Relaxed structures: P21/c ZrO2(110) on R3c LiNbO3(11-20)

1 cell of ZrO2(110) on 1 of LiNbO3(11-20), with [001] along [1-10-1]; the film is strained by +3.8% and +1.5% in the plane and −1.8% along its normal. The learned potential PET-MAD placed the film on the substrate, for up to three pairs of terminations. DFT then relaxed up to 6 Å on each side of the interface, with the rest of the substrate held and the rest of the film rigid, and the same atoms of each slab alone.

The strained slab of P21/c ZrO2(110) alone (40 O and 20 Zr atoms), relaxed in r2SCAN+rVV10:
60
Lattice="5.4703 0 0 0.6924 7.4553 0 0 0 30.24" pbc="T T F"
O 1.518 6.746 7.046
O 4.454 6.671 6.974
O 3.411 2.252 7.115
O 0.567 2.906 7.278
Zr 5.842 5.021 7.35
Zr 4.976 0.982 7.464
O 2.052 4.719 8.445
Zr 3.062 6.575 8.534
Zr 2.274 2.636 8.658
O 4.72 5.098 8.92
O 1.049 0.911 8.985
O 3.801 0.758 9.139
O 3.441 3.052 10.431
O 0.68 3.109 10.547
O 3.103 6.147 10.621
Zr 5.036 1.302 10.775
Zr 4.862 4.815 10.953
O 5.812 6.661 11.134
O 1.311 1.034 11.934
Zr 2.215 2.888 12.187
Zr 2.087 6.428 12.364
O 4.019 1.632 12.471
O 0.905 4.617 12.581
O 3.628 4.642 12.658
O 3.373 6.896 14.009
O 6.096 6.917 14.086
O 2.29 2.451 14.197
Zr 4.918 5.107 14.304
Zr 4.096 1.191 14.482
O 4.998 3.047 14.737
O 1.228 4.868 15.509
Zr 2.131 6.722 15.762
Zr 1.311 2.806 15.939
O 3.936 5.465 16.046
O 0.13 0.995 16.155
O 2.853 1.02 16.232
O 2.597 3.274 17.583
O 5.32 3.296 17.661
O 2.206 6.284 17.771
Zr 4.142 1.486 17.878
Zr 4.013 5.025 18.056
O 4.915 6.881 18.312
O 0.411 1.256 19.101
Zr 1.366 3.099 19.283
Zr 1.188 6.611 19.467
O 3.12 1.776 19.622
O 5.549 4.805 19.694
O 2.788 4.865 19.812
O 2.416 7.162 21.105
O 1.496 2.807 21.317
O 5.161 7.007 21.255
Zr 3.953 5.284 21.595
Zr 3.17 1.341 21.71
O 4.161 3.197 21.822
Zr 1.255 6.934 22.776
Zr 0.395 2.886 22.893
O 5.67 5.013 22.962
O 2.825 5.675 23.148
O 4.728 1.165 23.2
O 1.785 1.254 23.276

The interface (16 Li, 16 Nb, 88 O and 20 Zr atoms), relaxed in r2SCAN+rVV10:
140
Lattice="5.4703 0 0 0.6924 7.4553 0 0 0 53.76" pbc="T T F"
O 4.634 2.167 7.352
O 4.815 6.324 8.009
O 1.183 4.056 8.238
Nb 0.298 2.277 8.646
O 0.869 0.359 8.842
Nb 0.796 5.881 8.887
Li 3.474 7.313 8.978
Li 2.99 3.81 9.098
O 2.825 5.597 9.828
O 4.559 2.819 9.959
O 1.863 2.665 10.415
O 5.57 5.579 10.581
O 3.444 0.346 10.805
Li 0.363 3.649 11.429
Nb 3.254 2.105 11.479
Nb 3.614 5.847 11.492
Li 6.062 7.437 11.64
O 3.695 4.085 12.131
O 5.201 1.8 12.389
O 2.165 6.519 12.475
O 2.447 1.79 13.14
O 4.912 6.498 13.053
O 0.981 4.075 13.383
Li 2.739 0.002 14.046
Nb 0.548 2.104 14.046
Li 3.085 3.73 14.046
Nb 0.894 5.832 14.046
O 0.635 0.347 14.71
O 2.791 5.518 14.949
O 4.56 2.759 15.036
O 1.825 2.759 15.612
O 5.526 5.518 15.7
O 3.37 0.347 15.939
Li 0.004 0.002 16.602
Nb 3.283 2.104 16.602
Li 0.35 3.73 16.602
Nb 3.63 5.832 16.602
O 3.716 4.075 17.266
O 5.18 1.791 17.505
O 2.171 6.486 17.592
O 4.906 6.486 18.169
O 2.445 1.791 18.256
O 0.981 4.075 18.495
Li 2.739 0.002 19.159
Nb 0.548 2.104 19.159
Li 3.085 3.73 19.159
Nb 0.894 5.832 19.159
O 0.635 0.347 19.822
O 4.56 2.759 20.149
O 2.791 5.518 20.061
O 1.825 2.759 20.725
O 5.526 5.518 20.812
O 3.37 0.347 21.051
Li 0.004 0.002 21.715
Nb 3.283 2.104 21.715
Li 0.35 3.73 21.715
Nb 3.63 5.832 21.715
O 3.716 4.075 22.378
O 5.188 1.792 22.571
O 2.163 6.421 22.727
O 2.433 1.824 23.35
O 4.888 6.471 23.358
O 0.949 4.094 23.692
Li 3.002 3.713 24.183
Li 2.741 0.093 24.323
Nb 0.487 2.12 24.259
Nb 0.898 5.892 24.346
O 0.735 0.35 24.837
O 4.389 2.553 25.131
O 2.797 5.443 25.259
O 1.687 2.739 25.885
O 5.67 5.639 26.094
O 3.328 0.306 26.342
Nb 3.838 5.735 26.747
Nb 3.157 2.187 26.767
O 4.094 3.844 27.347
O 3.036 6.143 28.357
O 2.467 1.845 28.48
Li 1.359 0.281 28.702
Li 5.526 4.041 28.822
O 1.497 4.043 30.091
O 4.159 4.088 30.178
O 1.157 7.068 30.186
Zr 2.977 2.356 30.466
Zr 2.838 5.777 30.54
O 3.094 0.225 30.66
O 4.74 2.034 31.51
Zr 5.678 3.911 31.77
Zr 5.568 7.412 31.845
O 1.901 2.53 32.097
O 4.354 5.648 32.159
O 1.616 5.603 32.26
O 0.594 0.408 33.593
O 3.315 0.447 33.697
O 5.713 3.47 33.797
Zr 2.867 6.094 33.914
Zr 2.016 2.145 34.109
O 2.946 4.01 34.304
O 4.617 5.833 35.096
Zr 4.828 0.231 35.349
Zr 4.7 3.771 35.526
O 1.855 6.43 35.633
O 3.519 1.96 35.743
O 0.772 1.985 35.819
O 0.516 4.239 37.171
O 3.239 4.26 37.248
O 5.596 7.249 37.359
Zr 2.061 2.451 37.465
Zr 1.932 5.99 37.644
O 2.141 0.39 37.899
O 3.842 2.211 38.671
Zr 4.745 4.065 38.924
Zr 3.925 0.149 39.101
O 1.079 2.809 39.208
O 3.436 5.794 39.317
O 0.688 5.818 39.394
O 5.211 0.617 40.745
O 2.463 0.639 40.823
O 4.82 3.627 40.933
Zr 1.977 6.284 41.04
Zr 1.156 2.368 41.218
O 2.058 4.224 41.474
O 3.717 6.054 42.263
Zr 3.979 0.442 42.445
Zr 3.802 3.954 42.629
O 0.956 6.574 42.784
O 2.692 2.148 42.856
O 5.401 2.208 42.974
O 5.03 4.505 44.267
O 2.305 4.35 44.417
O 4.109 0.15 44.478
Zr 1.096 2.627 44.757
Zr 1.006 6.139 44.872
O 1.304 0.54 44.984
Zr 3.869 4.277 45.938
Zr 3.009 0.23 46.055
O 2.813 2.356 46.124
O 5.439 3.018 46.31
O 2.564 5.963 46.362
O 5.091 6.053 46.438
